Relaxed structures: C2/m As2Te3(001) on Fm-3m K2SnCl6(110)

5 cells of As2Te3(001) on 2 of K2SnCl6(110), with [150] along [1-1-2]; the film is strained by −1.7% and −4.6% in the plane and +2.4% along its normal. The learned potential PET-MAD placed the film on the substrate, for up to three pairs of terminations. DFT then relaxed up to 6 Å on each side of the interface, with the rest of the substrate held and the rest of the film rigid, and the same atoms of each slab alone.

The strained slab of C2/m As2Te3(001) alone (60 As and 90 Te atoms), relaxed in r2SCAN+rVV10:
150
Lattice="6.9867 9.8807 0 -6.9867 9.8807 0 0 0 43.2" pbc="T T F"
As 0.573 1.112 7.109
As 0.573 5.064 7.108
As 0.572 9.016 7.107
As 0.573 12.968 7.108
As 0.572 16.92 7.108
Te 3.05 5.067 7.891
Te -3.937 7.041 7.892
Te 3.049 9.018 7.892
Te -3.937 10.995 7.892
Te 3.05 12.968 7.891
Te -0.416 3.089 8.639
Te -0.414 7.04 8.639
Te -0.415 10.993 8.639
Te -0.416 14.944 8.639
Te -0.416 18.897 8.639
As 2.293 7.033 9.898
As -4.695 9.01 9.896
As 2.292 10.986 9.897
As -4.695 12.964 9.896
As 2.292 14.936 9.895
Te -2.266 5.056 11.103
Te 4.722 7.032 11.104
Te -2.265 9.008 11.103
Te 4.722 10.984 11.104
Te -2.266 12.96 11.103
Te 1.263 5.063 11.645
Te 1.263 9.015 11.645
Te -5.723 10.992 11.643
Te 1.263 12.966 11.645
Te 1.264 16.917 11.643
As -3.267 7.02 12.833
As 3.72 8.996 12.833
As -3.267 10.972 12.833
As 3.72 12.948 12.833
As -3.267 14.925 12.833
Te -0.642 3.134 14.319
Te -0.642 7.086 14.319
Te 6.344 9.062 14.319
Te -0.642 11.038 14.319
Te -0.642 14.991 14.319
Te 2.834 7.045 14.821
Te -4.152 9.022 14.821
Te 2.834 10.998 14.821
Te -4.152 12.974 14.821
Te 2.834 14.95 14.821
As -1.731 5.096 15.841
As -1.731 9.048 15.841
As 5.256 11.024 15.841
As -1.731 13 15.841
As -1.731 16.952 15.841
As 1.478 5.017 17.136
As 1.478 8.969 17.136
As -5.509 10.946 17.136
As 1.477 12.922 17.136
As 1.477 16.874 17.136
Te -3.089 7.025 18.171
Te 3.898 9.001 18.171
Te -3.089 10.977 18.171
Te 3.898 12.953 18.171
Te -3.089 14.929 18.171
Te 0.402 3.032 18.671
Te 0.402 6.984 18.671
Te 0.402 10.936 18.671
Te 0.402 14.889 18.671
Te 0.402 18.841 18.671
As 3.018 7.038 20.144
As -3.969 9.014 20.144
As 3.018 10.991 20.144
As -3.969 12.967 20.144
As 3.018 14.943 20.144
Te -1.491 5.078 21.305
Te -1.491 9.031 21.305
Te 5.495 11.007 21.305
Te -1.491 12.983 21.305
Te -1.491 16.935 21.305
Te 2.017 5.039 21.91
Te 2.017 8.991 21.91
Te -4.97 10.967 21.91
Te 2.017 12.943 21.91
Te 2.017 16.895 21.91
As -2.495 7.02 23.06
As 4.492 8.996 23.06
As -2.495 10.972 23.06
As 4.492 12.948 23.06
As -2.495 14.925 23.06
Te 0.13 3.134 24.546
Te 0.13 7.086 24.546
Te 0.13 11.038 24.546
Te 0.13 14.991 24.546
Te 0.13 18.943 24.546
Te -3.38 5.069 25.048
Te 3.607 7.045 25.048
Te -3.38 9.022 25.048
Te 3.607 10.998 25.048
Te -3.38 12.974 25.048
As -0.959 5.096 26.068
As -0.959 9.048 26.068
As 6.028 11.024 26.068
As -0.959 13 26.068
As -0.959 16.952 26.068
As 2.25 5.017 27.363
As -4.737 6.993 27.363
As 2.25 8.969 27.363
As -4.737 10.946 27.363
As 2.25 12.922 27.363
Te -2.317 7.025 28.397
Te 4.67 9.001 28.397
Te -2.317 10.977 28.397
Te 4.67 12.953 28.397
Te -2.317 14.929 28.397
Te 1.175 3.032 28.898
Te 1.175 6.984 28.898
Te -5.812 8.96 28.898
Te 1.175 10.936 28.898
Te 1.175 14.889 28.898
As -3.197 5.062 30.371
As 3.79 7.038 30.371
As -3.197 9.014 30.371
As 3.79 10.991 30.371
As -3.197 12.967 30.371
Te -0.701 1.097 31.517
Te -0.701 5.049 31.517
Te -0.701 9.001 31.517
Te -0.701 12.953 31.517
Te -0.701 16.906 31.517
Te 2.836 5.06 32.168
Te -4.151 7.036 32.168
Te 2.836 9.012 32.168
Te -4.151 10.988 32.168
Te 2.836 12.964 32.168
As -1.676 3.074 33.314
As -1.676 7.026 33.314
As 5.311 9.002 33.314
As -1.676 10.978 33.314
As -1.676 14.931 33.314
Te 1.065 3.07 34.638
Te 1.065 7.022 34.638
Te -5.922 8.998 34.638
Te 1.065 10.974 34.638
Te 1.065 14.927 34.638
Te -2.419 5.048 35.337
Te 4.568 7.024 35.337
Te -2.419 9 35.337
Te 4.568 10.976 35.337
Te -2.419 12.952 35.337
As 0.056 1.098 36.143
As 0.056 5.05 36.143
As 0.056 9.002 36.143
As 0.056 12.954 36.143
As 0.056 16.907 36.143
